Relaxed structures from a DFT study of interstitial Li at the I2 stacking fault on (0001) in ZnO (P63mc)

They can include metastable forms and reference structures, such as a clean host or a free molecule. Learned potentials proposed many of the starting structures, and made any amorphous part.

A guest at one site (LiO120Zn120, charge +1), relaxed in r2SCAN:
241
Lattice="9.7068 -5.6042 0 0 11.2085 0 -1.6178 -0.934 26.0828" pbc="T T T"
O 4.86 -2.806 1.97
O 8.096 -2.805 1.975
O 0.004 0.002 1.975
O 3.237 0 1.974
O 6.478 -0.003 1.969
O 1.619 2.799 1.975
O 4.854 2.799 1.969
O 8.092 2.804 1.97
O 0.004 5.6 1.974
O 3.236 5.601 1.969
O 6.477 5.604 1.974
O 1.622 8.409 1.969
Zn 6.477 -3.736 2.594
Zn 1.619 -0.934 2.594
Zn 4.858 -0.936 2.581
Zn 8.093 -0.938 2.594
Zn 0.004 1.867 2.603
Zn 3.237 1.868 2.594
Zn 6.475 1.867 2.582
Zn 1.621 4.666 2.594
Zn 4.856 4.668 2.581
Zn 8.095 4.67 2.594
Zn 0.004 7.472 2.581
Zn 3.239 7.471 2.582
O 6.48 -3.734 4.58
O 1.616 -0.933 4.58
O 4.857 -0.935 4.564
O 8.092 -0.941 4.58
O 0.004 1.867 4.59
O 3.235 1.87 4.58
O 6.475 1.867 4.564
O 1.622 4.663 4.58
O 4.857 4.669 4.563
O 8.098 4.671 4.58
O 0.004 7.471 4.564
O 3.24 7.471 4.564
Zn 4.854 -2.801 5.178
Zn 8.095 -2.805 5.207
Zn 0.004 0.001 5.207
Zn 3.243 -0.003 5.176
Zn 6.472 0.001 5.178
Zn 1.62 2.8 5.207
Zn 4.861 2.803 5.178
Zn 8.093 2.797 5.178
Zn 0.004 5.607 5.176
Zn 3.243 5.605 5.178
Zn 6.472 5.601 5.176
Zn 1.622 8.401 5.178
O 4.852 -2.801 7.163
O 8.098 -2.806 7.206
O 0.004 0.004 7.206
O 3.248 -0.006 7.163
O 6.471 0.002 7.164
O 1.617 2.798 7.206
O 4.863 2.803 7.163
O 8.092 2.795 7.164
O 0.004 5.612 7.163
O 3.244 5.606 7.164
O 6.467 5.598 7.163
O 1.623 8.399 7.163
Zn 6.458 -3.747 7.763
Zn 1.638 -0.946 7.763
Zn 4.863 -0.939 7.785
Zn 8.092 -0.916 7.763
Zn 0.004 1.867 7.826
Zn 3.257 1.858 7.763
Zn 6.475 1.867 7.783
Zn 1.622 4.688 7.763
Zn 4.852 4.666 7.785
Zn 8.076 4.659 7.763
Zn 0.004 7.477 7.785
Zn 3.24 7.471 7.783
O 6.447 -3.755 9.756
O 1.652 -0.952 9.756
O 4.871 -0.943 9.771
O 8.095 -0.902 9.756
O 3.269 1.849 9.756
O 6.476 1.867 9.77
O 1.621 4.702 9.756
O 4.845 4.661 9.771
O 8.064 4.653 9.756
O 0.005 7.486 9.771
O 3.24 7.471 9.77
O 0.005 1.867 9.86
Zn 7.993 -2.745 10.303
Zn 0.005 -0.118 10.303
Zn 1.723 2.859 10.303
Zn 4.843 -2.803 10.402
Zn 3.257 -0.011 10.395
Zn 6.468 0.011 10.402
Zn 4.873 2.801 10.402
Zn 8.087 2.788 10.402
Zn 0.004 5.623 10.396
Zn 3.248 5.615 10.402
Zn 6.459 5.593 10.395
Zn 1.629 8.392 10.402
Li 0.004 1.867 11.729
O 4.89 -2.822 12.385
O 8.173 -2.85 12.353
O 3.283 -0.026 12.379
O 6.508 -0.02 12.385
O 0.005 0.09 12.353
O 1.543 2.755 12.353
O 4.826 2.782 12.385
O 8.094 2.838 12.385
O 3.208 5.584 12.385
O 6.433 5.578 12.379
O 0.004 5.652 12.379
O 1.622 8.442 12.385
Zn 3.274 -1.895 13.032
Zn 6.519 -1.895 13.011
Zn 4.896 0.916 13.032
Zn 8.089 0.974 13.032
Zn 3.197 3.709 13.011
Zn 6.442 3.709 13.032
Zn 4.819 6.52 13.032
Zn 1.627 6.578 13.032
Zn 0.005 9.389 13.011
Zn 7.979 -4.738 13.113
Zn 1.737 0.866 13.113
Zn 0.004 3.867 13.113
O 8.085 -4.676 15.041
O 3.247 -1.871 15.004
O 6.491 -1.879 14.985
O 1.63 0.928 15.041
O 4.862 0.927 15.004
O 8.095 0.94 15.004
O 0.004 3.744 15.041
O 3.224 3.726 14.985
O 6.468 3.733 15.004
O 1.62 6.544 15.004
O 4.852 6.532 15.004
O 0.004 9.357 14.985
Zn 4.87 -0.943 15.644
Zn 4.845 4.661 15.644
Zn 0.004 7.485 15.644
Zn 6.455 -3.733 15.67
Zn 1.628 -0.956 15.67
Zn 8.078 -0.92 15.67
Zn 0.004 1.867 15.664
Zn 3.26 1.871 15.67
Zn 6.475 1.867 15.658
Zn 8.087 4.648 15.669
Zn 1.637 4.684 15.67
Zn 3.24 7.471 15.658
O 6.471 -3.737 17.629
O 1.623 -0.939 17.629
O 4.862 -0.938 17.612
O 8.09 -0.933 17.629
O 0.004 1.867 17.626
O 3.243 1.867 17.629
O 6.475 1.866 17.622
O 1.624 4.672 17.629
O 4.853 4.666 17.611
O 8.092 4.665 17.629
O 0.004 7.476 17.611
O 3.239 7.471 17.622
Zn 8.091 -4.672 18.266
Zn 3.246 -1.87 18.266
Zn 6.474 -1.869 18.273
Zn 1.623 0.932 18.267
Zn 4.861 0.927 18.267
Zn 8.096 0.939 18.266
Zn 0.004 3.736 18.267
Zn 3.24 3.735 18.273
Zn 6.468 3.734 18.266
Zn 1.618 6.543 18.267
Zn 4.853 6.531 18.266
Zn 0.004 9.338 18.273
O 8.093 -4.672 20.233
O 3.242 -1.869 20.233
O 6.475 -1.869 20.238
O 1.622 0.932 20.234
O 4.858 0.931 20.234
O 8.094 0.934 20.233
O 0.004 3.735 20.234
O 3.24 3.735 20.238
O 6.473 3.735 20.233
O 1.621 6.539 20.234
O 4.856 6.535 20.233
O 0.004 9.339 20.238
Zn 6.475 -3.739 20.872
Zn 1.623 -0.936 20.872
Zn 4.857 -0.936 20.876
Zn 8.094 -0.934 20.872
Zn 0.004 1.867 20.871
Zn 3.24 1.865 20.872
Zn 6.475 1.867 20.872
Zn 1.621 4.67 20.872
Zn 4.858 4.669 20.876
Zn 8.091 4.669 20.872
Zn 0.004 7.471 20.876
Zn 3.24 7.471 20.872
O 6.475 -3.738 22.843
O 1.622 -0.936 22.843
O 4.857 -0.936 22.846
O 8.093 -0.935 22.843
O 0.003 1.866 22.842
O 3.239 1.866 22.844
O 6.475 1.867 22.843
O 1.621 4.669 22.844
O 4.857 4.669 22.846
O 8.092 4.669 22.842
O 0.003 7.471 22.846
O 3.24 7.471 22.843
Zn 8.093 -4.672 23.475
Zn 3.238 -1.87 23.476
Zn 6.476 -1.871 23.475
Zn 1.621 0.933 23.474
Zn 4.857 0.933 23.475
Zn 8.092 0.932 23.476
Zn 0.003 3.734 23.474
Zn 3.239 3.735 23.475
Zn 6.476 3.735 23.476
Zn 1.622 6.537 23.475
Zn 4.858 6.537 23.476
Zn 0.003 9.34 23.475
O 1.62 0.933 25.45
O 0.003 3.733 25.45
O 8.093 -4.672 25.45
O 3.238 -1.869 25.452
O 6.476 -1.871 25.45
O 4.857 0.933 25.45
O 8.092 0.931 25.452
O 3.24 3.735 25.451
O 6.476 3.736 25.451
O 1.622 6.537 25.45
O 4.859 6.537 25.451
O 0.003 9.341 25.45
Zn 3.241 -3.738 26.073
Zn 6.476 -3.738 26.078
Zn -1.614 -0.934 26.078
Zn 1.62 -0.934 26.076
Zn 4.859 -0.936 26.072
Zn 0.002 1.866 26.078
Zn 3.238 1.866 26.073
Zn 6.475 1.868 26.073
Zn -1.614 4.667 26.076
Zn 1.62 4.668 26.073
Zn 4.858 4.67 26.076
Zn 0.004 7.473 26.072

A guest at one site (LiO120Zn120, charge +1), relaxed in r2SCAN:
241
Lattice="9.7068 -5.6042 0 0 11.2085 0 -1.6178 -0.934 26.0828" pbc="T T T"
Zn 4.854 -2.797 0
Zn 8.089 -2.797 0
Zn -0.001 0.004 -0.002
Zn 3.236 0.004 -0.002
Zn 6.472 0.005 -0.001
Zn 1.618 2.808 -0.002
Zn 4.854 2.807 0
Zn 8.089 2.808 -0.001
Zn 0.001 5.61 0
Zn 3.236 5.609 -0.001
Zn 6.472 5.609 -0.001
Zn 1.618 8.411 0
O 4.855 -2.798 1.975
O 8.09 -2.798 1.974
O 0 0.005 1.974
O 3.235 0.005 1.973
O 6.472 0.005 1.974
O 1.618 2.807 1.973
O 4.853 2.807 1.975
O 8.09 2.808 1.974
O 0 5.61 1.975
O 3.236 5.609 1.974
O 6.473 5.609 1.974
O 1.618 8.412 1.974
Zn 6.473 -3.732 2.6
Zn 1.618 -0.929 2.6
Zn 4.853 -0.929 2.597
Zn 8.09 -0.93 2.598
Zn 0.001 1.872 2.6
Zn 3.235 1.872 2.599
Zn 6.473 1.874 2.598
Zn 1.618 4.674 2.597
Zn 4.855 4.676 2.598
Zn 8.09 4.675 2.601
Zn 0 7.479 2.6
Zn 3.235 7.478 2.598
O 6.474 -3.733 4.58
O 1.618 -0.928 4.579
O 4.852 -0.928 4.577
O 8.09 -0.931 4.577
O 0.001 1.872 4.579
O 3.234 1.872 4.579
O 6.474 1.874 4.577
O 1.618 4.673 4.577
O 4.856 4.676 4.577
O 8.091 4.676 4.58
O 0.001 7.48 4.58
O 3.235 7.479 4.577
Zn 4.855 -2.798 5.19
Zn 8.092 -2.798 5.2
Zn 0.001 0.005 5.2
Zn 3.235 0.004 5.2
Zn 6.472 0.005 5.19
Zn 1.617 2.806 5.2
Zn 4.853 2.807 5.19
Zn 8.089 2.809 5.2
Zn 0.001 5.61 5.19
Zn 3.236 5.609 5.19
Zn 6.473 5.608 5.2
Zn 1.619 8.413 5.2
O 4.858 -2.8 7.173
O 8.094 -2.798 7.185
O 0.001 0.005 7.185
O 3.234 0.001 7.185
O 6.472 0.005 7.172
O 1.614 2.807 7.185
O 4.85 2.805 7.172
O 8.088 2.811 7.185
O 0.001 5.613 7.173
O 3.236 5.609 7.172
O 6.474 5.605 7.185
O 1.62 8.415 7.185
Zn 6.473 -3.732 7.789
Zn 1.615 -0.927 7.804
Zn 4.858 -0.933 7.785
Zn 8.091 -0.924 7.785
Zn 0.001 1.869 7.804
Zn 3.235 1.872 7.789
Zn 6.467 1.871 7.785
Zn 1.617 4.68 7.785
Zn 4.85 4.671 7.785
Zn 8.093 4.677 7.804
Zn 0.001 7.478 7.789
Zn 3.241 7.476 7.785
O 6.478 -3.735 9.777
O 1.61 -0.924 9.798
O 4.863 -0.938 9.77
O 8.093 -0.918 9.77
O 0.001 1.863 9.798
O 3.23 1.869 9.777
O 6.46 1.87 9.77
O 1.615 4.686 9.77
O 4.846 4.666 9.77
O 8.099 4.68 9.798
O 0.001 7.484 9.777
O 3.248 7.474 9.77
Zn 4.862 -2.802 10.394
Zn 8.089 -2.782 10.369
Zn 0.001 0.005 10.431
Zn 3.25 -0.003 10.369
Zn 6.472 0.005 10.391
Zn 1.619 2.823 10.369
Zn 4.846 2.802 10.394
Zn 8.076 2.799 10.369
Zn 0.001 5.618 10.394
Zn 3.236 5.609 10.391
Zn 6.458 5.601 10.369
Zn 1.632 8.403 10.369
O 4.865 -2.804 12.385
O 8.089 -2.766 12.368
O 3.264 -0.01 12.368
O 6.472 0.005 12.383
O 1.619 2.838 12.368
O 4.844 2.801 12.385
O 8.063 2.79 12.368
O 0.001 5.621 12.385
O 3.236 5.609 12.383
O 6.444 5.594 12.368
O 1.645 8.394 12.368
O 0.001 0.005 12.474
Zn 7.988 -4.607 12.923
Zn 1.72 0.997 12.923
Zn 0.001 9.228 12.923
Zn 3.25 -1.872 13.007
Zn 6.463 -1.851 13.016
Zn 4.87 0.94 13.016
Zn 8.083 0.924 13.016
Zn 6.458 3.733 13.007
Zn 0.001 3.757 13.007
Zn 3.245 3.753 13.016
Zn 1.625 6.529 13.016
Zn 4.839 6.544 13.016
Li 0.001 0.005 14.347
O 8.17 -4.712 14.971
O 3.276 -1.886 14.991
O 6.505 -1.882 14.999
O 1.538 0.892 14.971
O 4.822 0.919 14.999
O 8.089 0.976 14.999
O 3.203 3.722 14.999
O 6.432 3.718 14.991
O 0.001 3.786 14.991
O 4.886 6.524 14.999
O 1.619 6.58 14.999
O 0.001 9.437 14.971
Zn 6.514 -3.756 15.623
Zn 4.89 -0.948 15.642
Zn 8.088 -0.889 15.642
Zn 3.194 1.848 15.623
Zn 6.437 1.85 15.642
Zn 1.62 4.716 15.642
Zn 4.818 4.656 15.642
Zn 0.001 7.526 15.623
Zn 3.271 7.454 15.642
Zn 1.732 -0.995 15.731
Zn 0.001 2.004 15.731
Zn 7.976 4.609 15.731
O 6.488 -3.741 17.592
O 4.86 -0.937 17.61
O 8.093 -0.921 17.61
O 3.22 1.863 17.592
O 6.463 1.871 17.61
O 1.615 4.683 17.61
O 4.848 4.667 17.61
O 0 7.495 17.592
O 3.245 7.475 17.61
O 1.629 -0.936 17.656
O 0 1.885 17.656
O 8.078 4.668 17.656
Zn 8.085 -4.663 18.288
Zn 3.263 -1.879 18.286
Zn 6.481 -1.871 18.251
Zn 1.622 0.941 18.288
Zn 4.843 0.933 18.251
Zn 8.091 0.95 18.251
Zn 3.226 3.734 18.251
Zn 6.444 3.725 18.286
Zn 0 3.772 18.286
Zn 4.865 6.538 18.251
Zn 1.617 6.555 18.251
Zn 0 9.34 18.288
O 8.09 -4.666 20.244
O 3.241 -1.866 20.243
O 6.474 -1.866 20.218
O 1.618 0.939 20.244
O 4.851 0.938 20.218
O 8.091 0.942 20.218
O 0.001 3.746 20.243
O 3.234 3.738 20.218
O 6.467 3.738 20.242
O 1.617 6.546 20.218
O 4.857 6.542 20.218
O 0.001 9.345 20.244
Zn 6.467 -3.729 20.876
Zn 1.622 -0.931 20.883
Zn 4.861 -0.927 20.872
Zn 8.084 -0.924 20.872
Zn 0.001 1.877 20.883
Zn 3.241 1.875 20.876
Zn 6.47 1.865 20.872
Zn 1.624 4.68 20.872
Zn 4.847 4.677 20.872
Zn 8.086 4.673 20.883
Zn 0.001 7.472 20.876
Zn 3.238 7.469 20.872
O 6.47 -3.731 22.842
O 1.619 -0.93 22.848
O 4.856 -0.929 22.839
O 8.088 -0.928 22.839
O 0 1.874 22.848
O 3.237 1.874 22.842
O 6.471 1.87 22.839
O 1.62 4.677 22.839
O 4.851 4.675 22.839
O 8.088 4.674 22.848
O 0 7.475 22.842
O 3.237 7.475 22.839
Zn 8.088 -4.665 23.481
Zn 3.239 -1.865 23.478
Zn 6.472 -1.863 23.481
Zn 1.619 0.939 23.481
Zn 4.854 0.938 23.481
Zn 8.088 0.939 23.481
Zn 0 3.745 23.478
Zn 3.235 3.741 23.481
Zn 6.468 3.739 23.477
Zn 1.619 6.544 23.481
Zn 4.854 6.542 23.481
Zn 0 9.344 23.481
O 3.237 -1.864 25.449
O 0 3.742 25.449
O 6.471 3.741 25.448
O 8.089 -4.665 25.452
O 6.472 -1.863 25.451
O 1.619 0.939 25.452
O 4.854 0.939 25.451
O 8.089 0.939 25.451
O 3.236 3.741 25.451
O 1.619 6.543 25.451
O 4.854 6.543 25.451
O 0 9.345 25.452
